Relaxed crystal structures

TiMoH3 (Cmme), relaxed in r2SCAN:
{"group": "Cmme", "cell": {"a": 6.36, "b": 6.234, "c": 4.097}, "sites": [["Ti", "4c", 0, 0, 0], ["Mo", "4f", 0.25, 0.25, 0.5], ["H", "8l", 0.25, 0, 0.2524], ["H", "4g", 0, 0.25, 0.2658]]}

HfTiH3 (Cmme), relaxed in r2SCAN:
{"group": "Cmme", "cell": {"a": 6.4, "b": 6.67, "c": 4.337}, "sites": [["Ti", "4c", 0, 0, 0], ["Hf", "4f", 0.25, 0.25, 0.5], ["H", "8l", 0.25, 0, 0.2415], ["H", "4g", 0, 0.25, 0.219]]}

MgIrH3 (Cmcm), relaxed in PBEsol:
{"group": "Cmcm", "cell": {"a": 3.523, "b": 10.704, "c": 4.532}, "sites": [["Mg", "4c", 0, 0.1302, 0.25], ["Ir", "4c", 0, 0.425, 0.25], ["H", "4c", 0, 0.9136, 0.25], ["H", "8f", 0, 0.3092, 0.4872]]}

HfTiH3 (Cmmm), relaxed in r2SCAN:
{"group": "Cmmm", "cell": {"a": 6.462, "b": 6.405, "c": 4.476}, "sites": [["Ti", "4g", 0.2361, 0, 0], ["Hf", "4j", 0, 0.2395, 0.5], ["H", "4l", 0, 0.5, 0.2352], ["H", "8m", 0.25, 0.25, 0.2361]]}
